Relaxed structures: Pbcm TlF(100) on R-3c Al2O3(11-23)

3 cells of TlF(100) on 2 of Al2O3(11-23), with [001] along [01-1-1]; the film is strained by +2.6% and −2.5% in the plane and +0.2% along its normal. The learned potential PET-MAD placed the film on the substrate, for up to three pairs of terminations. DFT then relaxed up to 6 Å on each side of the interface, with the rest of the substrate held and the rest of the film rigid, and the same atoms of each slab alone.

The interface (64 Al, 36 F, 96 O and 36 Tl atoms), relaxed in r2SCAN+rVV10:
232
Lattice="5.1145 0 0 -0.7048 15.8492 0 0 0 48" pbc="T T F"
Al 4.416 0.338 7.214
O 2.74 0.616 7.223
Al 1.506 8.262 7.214
O -0.17 8.541 7.223
O 3.431 3.357 7.383
O 4.097 5.739 7.408
O 0.522 11.281 7.383
O 1.187 13.664 7.408
O 1.076 3.881 7.494
O 3.28 11.805 7.494
Al 2.481 4.957 7.568
O 1.599 6.601 7.64
Al -0.429 12.882 7.568
O 3.804 14.526 7.64
O 0.41 1.463 7.721
Al 2.046 2.3 7.708
O 2.614 9.388 7.721
Al 4.251 10.224 7.708
Al 4.71 4.222 8.399
Al 4.776 6.993 8.421
Al 1.8 12.147 8.399
Al 1.866 14.917 8.421
O 2.776 4.918 9.392
O -0.134 12.842 9.392
O 3.492 7.645 9.53
O 0.582 15.57 9.53
Al 0.255 1.388 9.581
O 2.009 2.165 9.55
Al 2.459 9.313 9.581
O 4.213 10.089 9.55
O 3.901 0.231 9.654
O 0.283 5.72 9.696
O 0.991 8.155 9.654
O 2.488 13.644 9.696
Al 2.025 6.515 9.774
Al 4.23 14.44 9.774
O 4.568 3.009 9.868
O 1.658 10.933 9.868
Al 2.791 3.528 10.537
Al -0.119 11.452 10.537
Al 2.469 0.737 10.766
Al 4.674 8.662 10.766
O 0.639 1.24 11.43
O 2.844 9.165 11.43
O 1.324 4.016 11.588
Al 0.209 5.634 11.589
O 1.999 6.443 11.588
O 3.529 11.941 11.588
Al 2.414 13.559 11.589
O 4.204 14.368 11.588
O 3.206 2.07 11.822
Al -0.119 2.879 11.821
O 3.881 4.497 11.822
O 0.296 9.994 11.822
Al 2.086 10.804 11.821
O 0.971 12.421 11.822
O 4.556 7.27 11.991
O 1.647 15.195 11.991
Al 2.766 7.768 12.629
Al -0.143 15.693 12.629
Al 2.439 5.013 12.862
Al -0.471 12.938 12.862
O 0.649 5.512 13.5
O 2.853 13.436 13.5
O 4.233 0.361 13.669
Al 3.119 1.978 13.669
O 4.909 2.788 13.669
O 1.324 8.285 13.669
Al 0.209 9.903 13.669
O 1.999 10.712 13.669
O 1.676 0.841 13.903
O 3.206 6.339 13.903
Al -0.119 7.148 13.902
O 3.881 8.766 13.903
O 0.296 14.263 13.903
Al 2.086 15.073 13.902
O 2.352 3.615 14.072
O 4.556 11.539 14.072
Al 0.561 4.113 14.71
Al 2.766 12.037 14.71
Al 0.234 1.358 14.942
Al 2.439 9.283 14.942
O 3.558 1.856 15.58
O 0.649 9.781 15.58
O 4.233 4.63 15.749
O -0.206 7.057 15.749
O 1.324 12.554 15.749
O 1.999 14.981 15.749
Al 3.119 6.247 15.75
Al 0.209 14.172 15.75
O 1.001 2.683 15.983
Al 2.791 3.493 15.983
O 1.676 5.11 15.983
O 3.206 10.608 15.983
Al -0.119 11.417 15.983
O 3.881 13.035 15.983
O 2.351 7.884 16.152
O -0.558 15.808 16.152
Al 3.471 0.457 16.79
Al 0.561 8.382 16.79
Al 0.234 5.627 17.023
Al 2.439 13.552 17.023
O 3.558 6.125 17.661
O 0.649 14.05 17.661
O 2.029 0.974 17.83
Al 0.914 2.592 17.831
O 2.704 3.401 17.83
O 4.234 8.899 17.83
Al 3.119 10.516 17.831
O -0.206 11.326 17.83
O 4.59 1.455 18.064
O 1.017 6.946 18.057
Al 2.801 7.771 18.089
O 1.68 9.379 18.064
O 3.222 14.87 18.057
Al -0.109 15.696 18.089
O 0.157 4.228 18.233
O 2.362 12.152 18.233
Al 3.461 4.732 18.878
Al 0.552 12.657 18.878
Al 3.128 1.95 19.103
Al 0.219 9.875 19.102
O 1.354 2.458 19.794
O 3.56 10.382 19.794
O 2.03 5.248 19.946
Al 0.96 6.852 19.884
O 4.235 13.172 19.944
Al 3.165 14.777 19.885
O 2.71 7.685 19.959
O -0.198 15.609 19.958
O 3.907 3.287 20.108
Al 0.578 4.096 20.118
O 4.612 5.735 20.131
O 0.998 11.211 20.109
Al 2.783 12.022 20.118
O 1.703 13.659 20.131
O 3.099 0.552 20.271
O 0.189 8.477 20.271
Al 1.214 1.149 21.146
Al 3.419 9.072 21.143
Al 3.26 6.307 21.242
Al 0.351 14.232 21.241
Al 3.859 3.18 21.922
O 1.4 6.744 21.942
Al 0.95 11.107 21.922
O 3.604 14.667 21.941
O 0.398 4.016 21.958
O 2.604 11.941 21.959
Al 3.435 0.447 22.082
O 4.856 1.551 22.118
Al 0.526 8.371 22.082
O 1.946 9.475 22.117
O 3.999 7.596 22.239
O 1.089 15.52 22.237
O 2.489 2.054 22.329
O -0.419 9.978 22.331
O 3.097 4.805 22.415
O 0.189 12.73 22.413
Al 1.408 5.157 22.729
Al 3.615 13.083 22.731
F 1.173 5.22 24.422
Tl 3.192 10.099 24.446
F 3.38 13.139 24.424
Tl 0.985 2.181 24.46
Tl 3.559 0.031 25.188
Tl 0.648 7.95 25.222
Tl 3.713 5.027 25.5
Tl 0.812 12.942 25.53
F 3.238 2.457 25.905
F 3.138 7.706 25.944
F 0.309 10.376 25.941
F 0.23 15.642 25.93
F 0.554 7.362 27.534
F 2.764 15.423 27.518
F 0.553 3.15 27.613
F 2.68 11.257 27.626
F 3.142 5.256 28.022
F 0.203 13.194 28.037
Tl 3.279 2.588 28.273
Tl 3.122 7.834 28.298
Tl 0.363 10.578 28.302
Tl 0.194 15.834 28.281
Tl 0.666 5.184 28.874
Tl 2.856 13.245 28.897
Tl 3.434 0.062 31.473
Tl 0.759 2.574 31.481
Tl 3.2 5.345 31.473
Tl 0.524 7.857 31.481
Tl 2.965 10.628 31.473
Tl 0.289 13.14 31.481
F 3.301 2.942 32.228
F 0.657 4.979 32.221
F 3.066 8.225 32.228
F 0.422 10.262 32.221
F 2.832 13.508 32.228
F 0.187 15.545 32.221
F 3.416 0.307 33.897
F 0.775 2.336 33.903
F 3.181 5.59 33.897
F 0.54 7.619 33.903
F 2.946 10.873 33.897
F 0.305 12.902 33.903
Tl 0.641 5.217 34.644
Tl 0.406 10.5 34.644
Tl 0.171 15.783 34.644
Tl 3.315 2.706 34.653
Tl 3.08 7.989 34.653
Tl 2.846 13.272 34.653
Tl 3.436 0.063 37.552
Tl 0.754 2.594 37.554
Tl 3.201 5.346 37.552
Tl 0.519 7.878 37.554
Tl 2.966 10.629 37.552
Tl 0.284 13.161 37.554
F 3.298 2.921 38.302
F 0.658 5.03 38.293
F 3.063 8.204 38.302
F 0.423 10.313 38.293
F 2.828 13.487 38.302
F 0.188 15.596 38.293
F 3.43 0.284 39.973
F 0.777 2.396 39.974
F 3.196 5.567 39.973
F 0.542 7.679 39.974
F 2.961 10.85 39.973
F 0.307 12.962 39.974
Tl 3.319 2.71 40.73
Tl 0.646 5.247 40.718
Tl 3.084 7.993 40.73
Tl 0.411 10.53 40.718
Tl 2.849 13.276 40.73
Tl 0.176 15.813 40.718

The strained slab of Pbcm TlF(100) alone (36 F and 36 Tl atoms), relaxed in r2SCAN+rVV10:
72
Lattice="5.1145 0 0 -0.7048 15.8492 0 0 0 28.8" pbc="T T F"
Tl 3.436 0.045 6.74
Tl 0.759 2.59 6.738
Tl 3.2 5.328 6.738
Tl 0.524 7.874 6.744
Tl 2.965 10.613 6.74
Tl 0.289 13.158 6.738
F 3.306 2.892 7.495
F 0.653 5.026 7.497
F 3.071 8.177 7.499
F 0.418 10.312 7.496
F 2.836 13.458 7.497
F 0.184 15.592 7.493
F 3.424 0.264 9.146
F 0.773 2.369 9.143
F 3.189 5.548 9.143
F 0.538 7.652 9.149
F 2.953 10.827 9.146
F 0.302 12.935 9.143
Tl 3.32 2.689 9.905
Tl 0.641 5.224 9.907
Tl 3.085 7.971 9.909
Tl 0.406 10.507 9.906
Tl 2.85 13.255 9.906
Tl 0.171 15.79 9.905
Tl 3.436 0.052 12.811
Tl 0.76 2.563 12.819
Tl 3.201 5.335 12.811
Tl 0.525 7.846 12.819
Tl 2.966 10.618 12.811
Tl 0.29 13.129 12.819
F 3.303 2.932 13.566
F 0.658 4.969 13.559
F 3.068 8.215 13.566
F 0.423 10.252 13.559
F 2.833 13.498 13.566
F 0.189 15.535 13.559
F 3.418 0.297 15.235
F 0.777 2.326 15.241
F 3.183 5.58 15.235
F 0.542 7.609 15.241
F 2.948 10.863 15.235
F 0.307 12.892 15.241
Tl 3.317 2.695 15.991
Tl 0.643 5.207 15.982
Tl 3.082 7.979 15.991
Tl 0.408 10.489 15.982
Tl 2.847 13.261 15.991
Tl 0.173 15.773 15.982
Tl 3.438 0.052 18.89
Tl 0.755 2.584 18.892
Tl 3.203 5.335 18.89
Tl 0.52 7.867 18.892
Tl 2.968 10.618 18.89
Tl 0.285 13.15 18.892
F 3.3 2.911 19.64
F 0.659 5.019 19.631
F 3.065 8.194 19.64
F 0.424 10.302 19.631
F 2.83 13.477 19.64
F 0.189 15.585 19.631
F 3.432 0.274 21.311
F 0.779 2.385 21.312
F 3.197 5.557 21.311
F 0.544 7.669 21.312
F 2.962 10.84 21.311
F 0.309 12.952 21.312
Tl 3.32 2.7 22.068
Tl 0.647 5.237 22.056
Tl 3.085 7.982 22.068
Tl 0.412 10.52 22.056
Tl 2.85 13.266 22.068
Tl 0.178 15.803 22.056
